Relaxed structures from a DFT study of the etch step (*Ge)SiF3 + HF(g) → *GeH + SiF4(g) (HF breaking the last Si-Ge back bond; once the site has reacted with 2 HF) on Si0.5Ge0.5(100)-(2×1), with one H on each dimer atom

They can include metastable forms and reference structures, such as a clean host or a free molecule. Learned potentials proposed many of the starting structures, and made any amorphous part.

A slab (FGe28H23Si28), relaxed in r2SCAN+rVV10 with the first 32 atoms held:
80
Lattice="11.0667 0 0 0 11.0667 0 0 0 22.5" pbc="T T F"
H 3.598 0.842 6.015
H 9.121 0.841 6.005
H 4.704 1.916 6.021
H 10.257 1.954 6.036
H 0.807 3.582 6.037
H 6.372 3.599 6.016
H 1.93 4.685 6.029
H 7.483 4.721 6.046
H 9.133 6.326 6.044
H 3.584 6.371 6
H 4.724 7.489 6.036
H 10.237 7.505 6.044
H 0.831 9.102 6.049
H 6.342 9.119 6.042
H 1.928 10.234 6.016
H 7.467 10.225 6.018
Ge 2.767 0 6.959
Ge 8.3 0 6.959
Si 0 2.767 6.959
Ge 5.533 2.767 6.959
Ge 2.767 5.533 6.959
Si 8.3 5.533 6.959
Si 0 8.3 6.959
Si 5.533 8.3 6.959
Si 1.383 1.383 8.343
Ge 6.917 1.383 8.343
Si 4.15 4.15 8.343
Ge 9.683 4.15 8.343
Si 1.383 6.917 8.343
Si 6.917 6.917 8.343
Ge 4.15 9.683 8.343
Ge 9.683 9.683 8.343
Si 2.724 2.807 9.674
Si 0.05 5.512 9.703
Ge 5.536 5.533 9.72
Ge 2.753 8.278 9.741
Si 8.257 8.304 9.689
Si 5.549 11.047 9.714
Ge 11.065 0.043 9.76
Ge 8.333 2.741 9.786
Ge 4.117 1.384 10.985
Ge 9.664 6.9 10.985
Si 1.367 4.128 11.135
Si 6.936 4.164 11.061
Si 1.394 9.697 11.059
Si 9.716 1.397 11.226
Ge 4.165 6.92 11.217
Ge 6.906 9.668 11.171
Ge 5.535 2.776 12.363
Si 8.28 5.548 12.361
Ge 11.046 8.321 12.367
Si 2.767 11.057 12.355
Si 0.036 2.761 12.576
Ge 2.734 5.492 12.61
Si 5.534 8.308 12.64
Ge 8.34 11.064 12.635
Si 1.458 1.288 13.822
Si 6.985 6.844 13.845
Si 4.081 9.78 13.838
Ge 6.828 1.442 13.932
Ge 4.227 4.077 13.945
Ge 9.633 4.23 13.851
Ge 1.3 6.988 13.929
Si 9.777 9.614 13.913
Si 4.994 0.462 15.111
Ge 3.257 2.182 15.145
Si 6.063 5.08 15.114
Si 10.517 6.062 15.108
Ge 8.788 7.795 15.119
Ge 2.265 8.884 15.126
Si 0.507 10.595 15.073
Ge 7.773 3.327 15.163
H 5.345 0.046 16.5
H 5.718 5.491 16.506
H 0.162 11.008 16.465
H 2.831 2.525 16.58
H 8.183 2.984 16.603
F 10.877 5.636 16.619
H 8.38 8.148 16.557
H 2.665 8.541 16.569

A slab (F2Ge28H24Si28), relaxed in r2SCAN+rVV10 with the first 32 atoms held:
82
Lattice="11.0667 0 0 0 11.0667 0 0 0 22.5" pbc="T T F"
H 3.598 0.842 6.015
H 9.121 0.841 6.005
H 4.704 1.916 6.021
H 10.257 1.954 6.036
H 0.807 3.582 6.037
H 6.372 3.599 6.016
H 1.93 4.685 6.029
H 7.483 4.721 6.046
H 9.133 6.326 6.044
H 3.584 6.371 6
H 4.724 7.489 6.036
H 10.237 7.505 6.044
H 0.831 9.102 6.049
H 6.342 9.119 6.042
H 1.928 10.234 6.016
H 7.467 10.225 6.018
Ge 2.767 0 6.959
Ge 8.3 0 6.959
Si 0 2.767 6.959
Ge 5.533 2.767 6.959
Ge 2.767 5.533 6.959
Si 8.3 5.533 6.959
Si 0 8.3 6.959
Si 5.533 8.3 6.959
Si 1.383 1.383 8.343
Ge 6.917 1.383 8.343
Si 4.15 4.15 8.343
Ge 9.683 4.15 8.343
Si 1.383 6.917 8.343
Si 6.917 6.917 8.343
Ge 4.15 9.683 8.343
Ge 9.683 9.683 8.343
Si 2.726 2.806 9.674
Si 0.054 5.509 9.703
Ge 5.55 5.527 9.72
Ge 2.733 8.286 9.742
Si 8.255 8.307 9.69
Si 5.55 11.046 9.714
Ge 0.005 0.027 9.758
Ge 8.325 2.762 9.787
Ge 4.118 1.382 10.984
Ge 9.665 6.897 10.982
Si 1.371 4.126 11.136
Si 6.955 4.19 11.102
Si 1.368 9.677 11.099
Si 9.718 1.4 11.18
Ge 4.161 6.919 11.175
Ge 6.904 9.67 11.174
Ge 5.538 2.78 12.363
Si 8.316 5.588 12.417
Ge 11.001 8.289 12.426
Si 2.763 11.051 12.357
Si 0.034 2.731 12.545
Ge 8.356 0.028 12.598
Ge 2.761 5.499 12.585
Si 5.506 8.29 12.608
Si 1.463 1.287 13.82
Ge 9.638 4.177 13.841
Si 4.082 9.771 13.828
Ge 6.834 1.438 13.919
Ge 4.227 4.075 13.945
Si 6.952 6.872 13.857
Ge 1.339 6.987 13.927
Si 9.749 9.658 13.921
Si 4.999 0.456 15.091
Ge 3.267 2.172 15.14
Si 6.06 5.08 15.118
Ge 2.271 8.893 15.135
Si 0.506 10.603 15.078
Ge 7.766 3.317 15.167
Si 0.073 5.431 15.186
Ge 8.169 8.425 15.22
H 7.121 9.457 15.669
F 1.11 4.385 15.819
H 5.342 0.052 16.486
H 5.717 5.477 16.514
F 10.422 6.063 16.464
H 8.745 7.804 16.486
H 0.172 11.016 16.472
H 2.873 2.479 16.588
H 8.18 2.974 16.605
H 2.671 8.547 16.577

A slab (F3Ge28H25Si28), relaxed in r2SCAN+rVV10 with the first 32 atoms held:
84
Lattice="11.0667 0 0 0 11.0667 0 0 0 22.5" pbc="T T F"
H 3.598 0.842 6.015
H 9.121 0.841 6.005
H 4.704 1.916 6.021
H 10.257 1.954 6.036
H 0.807 3.582 6.037
H 6.372 3.599 6.016
H 1.93 4.685 6.029
H 7.483 4.721 6.046
H 9.133 6.326 6.044
H 3.584 6.371 6
H 4.724 7.489 6.036
H 10.237 7.505 6.044
H 0.831 9.102 6.049
H 6.342 9.119 6.042
H 1.928 10.234 6.016
H 7.467 10.225 6.018
Ge 2.767 0 6.959
Ge 8.3 0 6.959
Si 0 2.767 6.959
Ge 5.533 2.767 6.959
Ge 2.767 5.533 6.959
Si 8.3 5.533 6.959
Si 0 8.3 6.959
Si 5.533 8.3 6.959
Si 1.383 1.383 8.343
Ge 6.917 1.383 8.343
Si 4.15 4.15 8.343
Ge 9.683 4.15 8.343
Si 1.383 6.917 8.343
Si 6.917 6.917 8.343
Ge 4.15 9.683 8.343
Ge 9.683 9.683 8.343
Si 2.724 2.813 9.673
Si 0.054 5.512 9.704
Ge 5.535 5.533 9.7
Ge 2.731 8.286 9.747
Si 8.262 8.31 9.691
Si 5.551 11.047 9.712
Ge 0.011 0.014 9.778
Ge 8.331 2.752 9.784
Ge 4.109 1.379 10.974
Ge 9.658 6.887 10.987
Si 1.38 4.142 11.139
Si 6.915 4.17 11.054
Si 1.36 9.641 11.138
Si 9.735 1.41 11.2
Ge 4.175 6.93 11.172
Ge 6.917 9.679 11.17
Si 8.242 5.573 12.346
Ge 5.537 2.764 12.355
Si 2.756 11.062 12.351
Ge 10.986 8.235 12.494
Ge 8.37 0.025 12.609
Si 0.048 2.766 12.564
Ge 2.794 5.501 12.585
Si 5.518 8.31 12.603
Si 1.471 1.305 13.826
Ge 9.567 4.201 13.761
Si 6.946 6.869 13.834
Si 4.124 9.824 13.803
Ge 6.865 1.462 13.921
Ge 4.246 4.067 13.943
Ge 1.434 6.992 13.982
Si 9.751 9.653 13.951
H 10.302 5.303 14.549
Si 5.043 0.476 15.088
Ge 3.291 2.168 15.147
Si 6.059 5.092 15.118
Ge 2.336 8.964 15.112
Si 0.524 10.617 15.077
Ge 7.778 3.35 15.166
Ge 8.29 8.273 15.234
F 0.923 4.112 15.795
Si 1.116 5.685 15.93
H 7.323 9.17 16.022
H 9.067 7.433 16.246
H 5.383 0.039 16.473
H 5.705 5.5 16.507
H 0.203 11.022 16.477
H 2.909 2.48 16.596
H 8.222 2.997 16.591
H 2.728 8.633 16.558
F 2.517 5.799 16.673
F 0.035 6.181 16.972

A slab (F3Ge28H25Si28), relaxed in r2SCAN+rVV10 with the first 32 atoms held:
84
Lattice="11.0667 0 0 0 11.0667 0 0 0 25" pbc="T T F"
H 3.598 0.842 6.015
H 9.121 0.841 6.005
H 4.704 1.916 6.021
H 10.257 1.954 6.036
H 0.807 3.582 6.037
H 6.372 3.599 6.016
H 1.93 4.685 6.029
H 7.483 4.721 6.046
H 9.133 6.326 6.044
H 3.584 6.371 6
H 4.724 7.489 6.036
H 10.237 7.505 6.044
H 0.831 9.102 6.049
H 6.342 9.119 6.042
H 1.928 10.234 6.016
H 7.467 10.225 6.018
Ge 2.767 0 6.959
Ge 8.3 0 6.959
Si 0 2.767 6.959
Ge 5.533 2.767 6.959
Ge 2.767 5.533 6.959
Si 8.3 5.533 6.959
Si 0 8.3 6.959
Si 5.533 8.3 6.959
Si 1.383 1.383 8.343
Ge 6.917 1.383 8.343
Si 4.15 4.15 8.343
Ge 9.683 4.15 8.343
Si 1.383 6.917 8.343
Si 6.917 6.917 8.343
Ge 4.15 9.683 8.343
Ge 9.683 9.683 8.343
Si 2.724 2.813 9.673
Si 0.054 5.513 9.704
Ge 5.535 5.532 9.7
Ge 2.731 8.286 9.747
Si 8.262 8.31 9.691
Si 5.551 11.047 9.712
Ge 0.011 0.014 9.778
Ge 8.331 2.751 9.784
Ge 4.109 1.379 10.974
Ge 9.658 6.887 10.987
Si 1.38 4.142 11.139
Si 6.914 4.169 11.054
Si 1.36 9.641 11.138
Si 9.734 1.41 11.2
Ge 4.175 6.93 11.172
Ge 6.917 9.679 11.17
Si 8.241 5.573 12.346
Ge 5.537 2.764 12.355
Si 2.755 11.062 12.351
Ge 10.985 8.235 12.494
Ge 8.37 0.025 12.609
Si 0.048 2.767 12.564
Ge 2.794 5.501 12.584
Si 5.518 8.31 12.603
Si 1.471 1.305 13.826
Ge 9.567 4.202 13.761
Si 6.946 6.868 13.834
Si 4.124 9.824 13.803
Ge 6.865 1.462 13.921
Ge 4.246 4.067 13.943
Ge 1.434 6.992 13.981
Si 9.75 9.653 13.951
H 10.3 5.303 14.551
Si 5.043 0.476 15.088
Ge 3.29 2.168 15.147
Si 6.058 5.092 15.118
Ge 2.336 8.964 15.111
Si 0.523 10.616 15.077
Ge 7.778 3.35 15.165
Ge 8.291 8.271 15.234
F 0.921 4.114 15.798
Si 1.121 5.686 15.93
H 7.327 9.165 16.027
H 9.072 7.429 16.242
H 5.382 0.039 16.473
H 5.705 5.5 16.507
H 0.203 11.022 16.477
H 2.908 2.48 16.596
H 8.222 2.997 16.591
H 2.728 8.632 16.558
F 2.526 5.796 16.667
F 0.046 6.188 16.976

A slab (F4Ge28H26Si28), relaxed in r2SCAN+rVV10 with the first 32 atoms held:
86
Lattice="11.0667 0 0 0 11.0667 0 0 0 25" pbc="T T F"
H 3.598 0.842 6.015
H 9.121 0.841 6.005
H 4.704 1.916 6.021
H 10.257 1.954 6.036
H 0.807 3.582 6.037
H 6.372 3.599 6.016
H 1.93 4.685 6.029
H 7.483 4.721 6.046
H 9.133 6.326 6.044
H 3.584 6.371 6
H 4.724 7.489 6.036
H 10.237 7.505 6.044
H 0.831 9.102 6.049
H 6.342 9.119 6.042
H 1.928 10.234 6.016
H 7.467 10.225 6.018
Ge 2.767 0 6.959
Ge 8.3 0 6.959
Si 0 2.767 6.959
Ge 5.533 2.767 6.959
Ge 2.767 5.533 6.959
Si 8.3 5.533 6.959
Si 0 8.3 6.959
Si 5.533 8.3 6.959
Si 1.383 1.383 8.343
Ge 6.917 1.383 8.343
Si 4.15 4.15 8.343
Ge 9.683 4.15 8.343
Si 1.383 6.917 8.343
Si 6.917 6.917 8.343
Ge 4.15 9.683 8.343
Ge 9.683 9.683 8.343
Si 2.723 2.813 9.672
Si 0.054 5.512 9.705
Ge 5.536 5.533 9.702
Ge 2.734 8.285 9.747
Si 8.262 8.307 9.691
Si 5.551 11.046 9.713
Ge 0.011 0.015 9.777
Ge 8.33 2.756 9.783
Ge 4.107 1.379 10.972
Ge 9.654 6.882 10.99
Si 1.379 4.142 11.141
Si 6.915 4.172 11.058
Si 1.362 9.641 11.134
Si 9.735 1.416 11.193
Ge 4.177 6.93 11.175
Ge 6.915 9.674 11.17
Ge 5.532 2.766 12.351
Si 8.243 5.57 12.36
Si 2.757 11.06 12.35
Ge 10.98 8.24 12.486
Ge 8.367 0.033 12.591
Si 0.048 2.767 12.566
Ge 2.799 5.496 12.588
Si 5.524 8.302 12.613
Si 1.477 1.308 13.824
Ge 9.561 4.188 13.776
Si 4.125 9.82 13.804
Ge 6.863 1.461 13.905
Si 6.952 6.862 13.857
Si 9.75 9.672 13.931
Ge 4.259 4.071 13.95
Ge 1.436 7.001 13.971
H 10.297 5.291 14.57
Si 5.049 0.474 15.081
Ge 3.298 2.167 15.143
Si 6.071 5.081 15.147
Ge 2.332 8.97 15.114
Si 0.52 10.624 15.07
Ge 7.775 3.323 15.181
Ge 8.285 8.315 15.223
F 0.929 4.1 15.794
Si 1.118 5.674 15.904
H 7.31 9.221 15.989
H 9.092 7.542 16.259
H 5.392 0.042 16.466
H 5.694 5.481 16.529
H 0.192 11.025 16.47
H 2.914 2.473 16.594
H 8.215 2.901 16.582
H 2.719 8.633 16.56
F 2.494 5.809 16.684
F 0.021 6.142 16.977
H 9.444 5.66 17.438
F 8.563 5.385 17.559

A slab (F4Ge28H26Si28), relaxed in r2SCAN+rVV10 with the first 32 atoms held:
86
Lattice="11.0667 0 0 0 11.0667 0 0 0 25" pbc="T T F"
H 3.598 0.842 6.015
H 9.121 0.841 6.005
H 4.704 1.916 6.021
H 10.257 1.954 6.036
H 0.807 3.582 6.037
H 6.372 3.599 6.016
H 1.93 4.685 6.029
H 7.483 4.721 6.046
H 9.133 6.326 6.044
H 3.584 6.371 6
H 4.724 7.489 6.036
H 10.237 7.505 6.044
H 0.831 9.102 6.049
H 6.342 9.119 6.042
H 1.928 10.234 6.016
H 7.467 10.225 6.018
Ge 2.767 0 6.959
Ge 8.3 0 6.959
Si 0 2.767 6.959
Ge 5.533 2.767 6.959
Ge 2.767 5.533 6.959
Si 8.3 5.533 6.959
Si 0 8.3 6.959
Si 5.533 8.3 6.959
Si 1.383 1.383 8.343
Ge 6.917 1.383 8.343
Si 4.15 4.15 8.343
Ge 9.683 4.15 8.343
Si 1.383 6.917 8.343
Si 6.917 6.917 8.343
Ge 4.15 9.683 8.343
Ge 9.683 9.683 8.343
Si 2.728 2.815 9.673
Si 0.056 5.514 9.705
Ge 5.524 5.537 9.707
Ge 2.73 8.285 9.749
Si 8.265 8.31 9.692
Si 5.553 11.047 9.713
Ge 0.013 0.007 9.767
Ge 8.328 2.755 9.782
Ge 4.115 1.385 10.973
Ge 9.67 6.897 10.992
Si 1.38 4.141 11.141
Si 6.915 4.179 11.054
Si 1.364 9.647 11.134
Si 9.729 1.392 11.175
Ge 4.152 6.923 11.192
Ge 6.917 9.675 11.172
Si 8.252 5.581 12.344
Si 2.765 11.062 12.344
Ge 5.541 2.773 12.358
Si 0.056 2.725 12.525
Ge 10.995 8.253 12.502
Ge 8.375 0.026 12.607
Ge 2.763 5.498 12.629
Si 5.521 8.299 12.601
Ge 9.576 4.149 13.702
Si 1.479 1.298 13.82
Si 6.962 6.876 13.842
Si 4.131 9.821 13.791
Ge 6.873 1.467 13.92
Ge 4.252 4.069 13.955
Ge 1.407 7.019 14.032
Si 9.761 9.67 13.961
H 10.439 5.23 14.393
Si 5.047 0.474 15.08
Ge 3.296 2.164 15.142
Si 6.079 5.094 15.119
Ge 2.352 8.987 15.131
Si 0.531 10.632 15.099
Ge 7.803 3.353 15.166
Ge 8.217 8.374 15.236
F 1.07 4.187 15.813
H 7.172 9.354 15.793
Si 0.713 5.732 15.921
H 8.859 7.67 16.423
H 0.21 0.004 16.485
H 5.379 0.039 16.467
H 5.73 5.496 16.512
H 2.911 2.457 16.595
H 8.264 3.002 16.586
H 2.814 8.678 16.558
F 10.377 5.834 16.651
F 1.697 6.226 17.102
F 0.315 8.456 17.779
H 0.9 7.738 17.852

A slab (F4Ge28H26Si28), relaxed in r2SCAN+rVV10 with the first 32 atoms held:
86
Lattice="11.0667 0 0 0 11.0667 0 0 0 25" pbc="T T F"
H 3.598 0.842 6.015
H 9.121 0.841 6.005
H 4.704 1.916 6.021
H 10.257 1.954 6.036
H 0.807 3.582 6.037
H 6.372 3.599 6.016
H 1.93 4.685 6.029
H 7.483 4.721 6.046
H 9.133 6.326 6.044
H 3.584 6.371 6
H 4.724 7.489 6.036
H 10.237 7.505 6.044
H 0.831 9.102 6.049
H 6.342 9.119 6.042
H 1.928 10.234 6.016
H 7.467 10.225 6.018
Ge 2.767 0 6.959
Ge 8.3 0 6.959
Si 0 2.767 6.959
Ge 5.533 2.767 6.959
Ge 2.767 5.533 6.959
Si 8.3 5.533 6.959
Si 0 8.3 6.959
Si 5.533 8.3 6.959
Si 1.383 1.383 8.343
Ge 6.917 1.383 8.343
Si 4.15 4.15 8.343
Ge 9.683 4.15 8.343
Si 1.383 6.917 8.343
Si 6.917 6.917 8.343
Ge 4.15 9.683 8.343
Ge 9.683 9.683 8.343
Si 2.723 2.813 9.673
Si 0.054 5.512 9.705
Ge 5.536 5.533 9.701
Ge 2.733 8.285 9.747
Si 8.262 8.308 9.691
Si 5.55 11.046 9.712
Ge 0.011 0.015 9.777
Ge 8.33 2.755 9.783
Ge 4.107 1.379 10.972
Ge 9.655 6.883 10.989
Si 1.379 4.143 11.141
Si 6.916 4.172 11.057
Si 1.362 9.641 11.134
Si 9.736 1.416 11.194
Ge 4.176 6.93 11.174
Ge 6.916 9.675 11.169
Ge 5.533 2.767 12.351
Si 8.244 5.57 12.357
Si 2.757 11.06 12.35
Ge 10.982 8.24 12.487
Ge 8.368 0.033 12.592
Si 0.048 2.766 12.565
Ge 2.799 5.496 12.588
Si 5.523 8.304 12.609
Si 1.477 1.308 13.824
Ge 9.562 4.19 13.774
Si 6.951 6.865 13.849
Si 4.126 9.821 13.803
Ge 6.865 1.462 13.906
Si 9.752 9.671 13.933
Ge 4.258 4.071 13.951
Ge 1.436 7.001 13.973
H 10.302 5.292 14.565
Si 5.05 0.473 15.082
Ge 3.299 2.166 15.145
Si 6.071 5.085 15.144
Ge 2.334 8.97 15.115
Si 0.522 10.624 15.071
Ge 7.776 3.327 15.179
Ge 8.289 8.306 15.221
F 0.933 4.098 15.788
Si 1.115 5.673 15.905
H 7.32 9.204 16.005
H 9.097 7.514 16.242
H 5.393 0.039 16.466
H 5.698 5.49 16.526
H 0.194 11.024 16.471
H 2.916 2.472 16.596
H 8.219 2.909 16.581
H 2.722 8.634 16.561
F 2.488 5.813 16.689
F 0.014 6.135 16.975
H 9.443 5.65 17.49
F 8.564 5.38 17.631

A slab (Ge28H26Si27), relaxed in r2SCAN+rVV10 with the first 32 atoms held:
81
Lattice="11.0667 0 0 0 11.0667 0 0 0 25" pbc="T T F"
H 3.598 0.842 6.015
H 9.121 0.841 6.006
H 4.704 1.916 6.021
H 10.257 1.954 6.036
H 0.807 3.582 6.037
H 6.372 3.599 6.017
H 1.93 4.685 6.029
H 7.483 4.721 6.046
H 9.133 6.326 6.044
H 3.584 6.371 6
H 4.724 7.488 6.036
H 10.237 7.505 6.044
H 0.831 9.102 6.049
H 6.342 9.119 6.042
H 1.928 10.234 6.017
H 7.467 10.225 6.018
Ge 2.767 0 6.959
Ge 8.3 0 6.959
Si 0 2.767 6.959
Ge 5.533 2.767 6.959
Ge 2.767 5.533 6.959
Si 8.3 5.533 6.959
Si 0 8.3 6.959
Si 5.533 8.3 6.959
Si 1.383 1.383 8.343
Ge 6.917 1.383 8.343
Si 4.15 4.15 8.343
Ge 9.683 4.15 8.343
Si 1.383 6.917 8.343
Si 6.917 6.917 8.343
Ge 4.15 9.683 8.343
Ge 9.683 9.683 8.343
Si 2.72 2.813 9.673
Si 0.051 5.511 9.703
Ge 5.545 5.53 9.718
Ge 2.738 8.283 9.744
Si 8.261 8.303 9.692
Si 5.551 11.045 9.711
Ge 0.006 0.024 9.76
Ge 8.328 2.755 9.786
Ge 4.115 1.385 10.971
Ge 9.666 6.894 10.99
Si 1.365 4.133 11.138
Si 6.948 4.183 11.087
Si 1.367 9.67 11.099
Si 9.717 1.394 11.189
Ge 4.164 6.922 11.187
Ge 6.909 9.667 11.17
Si 2.767 11.057 12.342
Ge 5.536 2.774 12.352
Si 8.308 5.569 12.403
Ge 11.013 8.28 12.439
Si 0.03 2.734 12.547
Ge 8.351 0.016 12.61
Ge 2.756 5.502 12.596
Si 5.521 8.3 12.616
Si 1.462 1.289 13.805
Ge 9.597 4.139 13.824
Si 4.106 9.806 13.817
Ge 6.824 1.436 13.918
Ge 4.231 4.079 13.93
Si 6.963 6.861 13.851
Ge 1.408 7.038 13.934
Si 9.763 9.65 13.927
H 10.417 5.009 14.781
H 0.612 6.253 14.983
Si 5 0.472 15.097
Ge 3.258 2.187 15.126
Si 6.06 5.074 15.112
Ge 2.317 8.94 15.122
Si 0.523 10.611 15.075
Ge 7.749 3.3 15.157
Ge 8.357 8.231 15.234
H 7.443 9.091 16.12
H 9.201 7.35 16.167
H 5.343 0.052 16.487
H 5.709 5.473 16.505
H 0.191 11.036 16.468
H 2.828 2.534 16.56
H 8.171 2.955 16.593
H 2.715 8.591 16.563

A slab (Ge28H26Si27), relaxed in r2SCAN+rVV10 with the first 32 atoms held:
81
Lattice="11.0667 0 0 0 11.0667 0 0 0 25" pbc="T T F"
H 3.598 0.842 6.015
H 9.121 0.841 6.005
H 4.704 1.916 6.021
H 10.257 1.954 6.036
H 0.807 3.582 6.037
H 6.372 3.599 6.016
H 1.93 4.685 6.029
H 7.483 4.721 6.046
H 9.133 6.326 6.044
H 3.584 6.371 6
H 4.724 7.489 6.036
H 10.237 7.505 6.044
H 0.831 9.102 6.049
H 6.342 9.119 6.042
H 1.928 10.234 6.016
H 7.467 10.225 6.018
Ge 2.767 0 6.959
Ge 8.3 0 6.959
Si 0 2.767 6.959
Ge 5.533 2.767 6.959
Ge 2.767 5.533 6.959
Si 8.3 5.533 6.959
Si 0 8.3 6.959
Si 5.533 8.3 6.959
Si 1.383 1.383 8.343
Ge 6.917 1.383 8.343
Si 4.15 4.15 8.343
Ge 9.683 4.15 8.343
Si 1.383 6.917 8.343
Si 6.917 6.917 8.343
Ge 4.15 9.683 8.343
Ge 9.683 9.683 8.343
Si 2.721 2.812 9.672
Si 0.052 5.512 9.703
Ge 5.546 5.53 9.721
Ge 2.739 8.283 9.743
Si 8.26 8.303 9.691
Si 5.551 11.046 9.712
Ge 0.004 0.027 9.758
Ge 8.327 2.755 9.786
Ge 4.115 1.386 10.971
Ge 9.668 6.897 10.991
Si 1.365 4.131 11.139
Si 6.952 4.186 11.091
Si 1.371 9.677 11.092
Si 9.715 1.392 11.189
Ge 4.161 6.919 11.19
Ge 6.907 9.666 11.169
Si 2.767 11.058 12.343
Ge 5.534 2.777 12.352
Si 8.31 5.574 12.409
Ge 11.016 8.29 12.427
Si 0.028 2.732 12.546
Ge 8.347 0.015 12.61
Ge 2.75 5.5 12.597
Si 5.518 8.299 12.617
Si 1.46 1.289 13.804
Ge 9.596 4.131 13.828
Si 4.099 9.8 13.818
Ge 6.817 1.432 13.915
Ge 4.229 4.078 13.932
Si 6.96 6.862 13.853
Ge 1.395 7.04 13.926
Si 9.76 9.651 13.922
H 10.426 4.976 14.797
H 0.565 6.266 14.954
Si 4.996 0.468 15.096
Ge 3.256 2.185 15.129
Si 6.058 5.073 15.113
Ge 2.309 8.934 15.123
Si 0.517 10.61 15.072
Ge 7.743 3.295 15.157
Ge 8.374 8.216 15.232
H 9.239 7.312 16.119
H 7.493 9.057 16.167
H 5.344 0.052 16.486
H 5.706 5.472 16.507
H 0.183 11.034 16.464
H 2.827 2.525 16.564
H 8.161 2.95 16.594
H 2.706 8.581 16.563
